Relaxed crystal structures

Fe2B3 (P63/mmc), relaxed in r2SCAN:
{"group": "P6_3/mmc", "cell": {"a": 2.749, "c": 11.821}, "sites": [["Fe", "4f", "1/3", "2/3", 0.641], ["B", "2c", "1/3", "2/3", 0.25], ["B", "4f", "1/3", "2/3", 0.033]]}

Rh2B3 (P63/mmc), relaxed in r2SCAN:
{"group": "P6_3/mmc", "cell": {"a": 3.026, "c": 12.29}, "sites": [["Rh", "4f", "1/3", "2/3", 0.64], ["B", "2c", "1/3", "2/3", 0.25], ["B", "4f", "1/3", "2/3", 0.0341]]}

Cr2B3 (Cmcm), relaxed in r2SCAN:
{"group": "Cmcm", "cell": {"a": 3.069, "b": 17.934, "c": 2.925}, "sites": [["Cr", "4c", 0, 0.4279, 0.25], ["Cr", "4c", 0, 0.7035, 0.25], ["B", "4c", 0, 0.0241, 0.25], ["B", "4c", 0, 0.1191, 0.25], ["B", "4c", 0, 0.8276, 0.25]]}

Cr2B3 (Cmcm), no spin, relaxed in r2SCAN:
{"group": "Cmcm", "cell": {"a": 2.911, "b": 18.089, "c": 2.931}, "sites": [["Cr", "4c", 0, 0.4284, 0.25], ["Cr", "4c", 0, 0.7024, 0.25], ["B", "4c", 0, 0.0237, 0.25], ["B", "4c", 0, 0.119, 0.25], ["B", "4c", 0, 0.8269, 0.25]]}

Os2B3 (Cmcm), relaxed in r2SCAN:
{"group": "Cmcm", "cell": {"a": 2.81, "b": 22.785, "c": 2.936}, "sites": [["Os", "4c", 0, 0.4222, 0.25], ["Os", "4c", 0, 0.7041, 0.25], ["B", "4c", 0, 0.0137, 0.25], ["B", "4c", 0, 0.1205, 0.25], ["B", "4c", 0, 0.8351, 0.25]]}
